Relaxed point defects in Mn15V4FeN20 (P4/m)

Each is one defect in a periodic cell, named by the atoms that it adds and removes. Nearby atoms may have rearranged, and its site needn't be the most stable one. Unless it was free, the lattice is the bulk crystal's, which may come from another functional.

One N vacancy (Fe2Mn30N39V8, net moment 20 μB), relaxed in r2SCAN:
79
Lattice="0 0 8.2365 9.4107 0 0 0 9.4107 0" pbc="T T T"
Mn 2.833 0.877 0
N 7.488 0.959 0
N 0.945 1.899 0
V 5.607 1.97 0
N 3.717 2.796 0
Mn 8.49 2.793 0
V 1.978 3.74 0
N 6.618 3.758 0
N 0.002 4.676 0
Fe 4.717 4.763 0
V 7.56 5.544 0
N 2.834 5.676 0
Mn 0.958 6.567 0
N 8.357 7.436 0
V 3.626 7.555 0
N 1.876 8.451 0
Mn 6.541 8.467 0
N 4.718 9.387 0
Mn 9.396 9.379 0
Mn 7.507 0.929 2.04
Mn 0.935 1.882 2.046
N 4.713 4.725 2.029
N 7.471 5.636 2.031
N 3.793 7.495 1.983
N 6.552 8.433 2.032
N 2.814 0.914 2.067
N 5.636 1.88 2.072
Mn 3.758 2.811 2.066
N 8.462 2.819 2.064
Mn 6.575 3.749 2.077
N 1.875 3.753 2.058
Mn 9.392 4.698 2.065
Mn 2.816 5.628 2.059
N 0.922 6.573 2.066
Mn 5.632 6.563 2.067
Mn 8.441 7.503 2.069
Mn 1.867 8.457 2.097
Mn 4.702 9.399 2.074
N 9.385 9.407 2.061
Mn 9.387 0.012 4.118
Mn 2.816 0.902 4.118
N 7.45 0.938 4.118
N 0.934 1.934 4.118
V 5.611 1.905 4.118
N 3.747 2.753 4.118
Mn 8.467 2.828 4.118
N 6.622 3.722 4.118
V 1.93 3.779 4.118
Fe 4.712 4.699 4.118
N 9.372 4.714 4.118
N 2.768 5.644 4.118
V 7.46 5.645 4.118
Mn 0.911 6.583 4.118
N 5.672 6.618 4.118
V 3.808 7.42 4.118
N 8.463 7.502 4.118
N 1.918 8.456 4.118
Mn 6.567 8.469 4.118
N 4.681 9.372 4.118
Mn 1.867 8.457 6.14
N 2.814 0.914 6.17
Mn 7.507 0.929 6.196
Mn 0.935 1.882 6.19
N 5.636 1.88 6.164
Mn 3.758 2.811 6.171
N 8.462 2.819 6.172
Mn 6.575 3.749 6.159
N 1.875 3.753 6.178
N 4.713 4.725 6.207
Mn 9.392 4.698 6.172
Mn 2.816 5.628 6.178
N 7.471 5.636 6.205
N 0.922 6.573 6.17
Mn 5.632 6.563 6.169
Mn 8.441 7.503 6.168
N 6.552 8.433 6.204
Mn 4.702 9.399 6.163
N 9.385 9.407 6.176
N 3.793 7.495 6.253
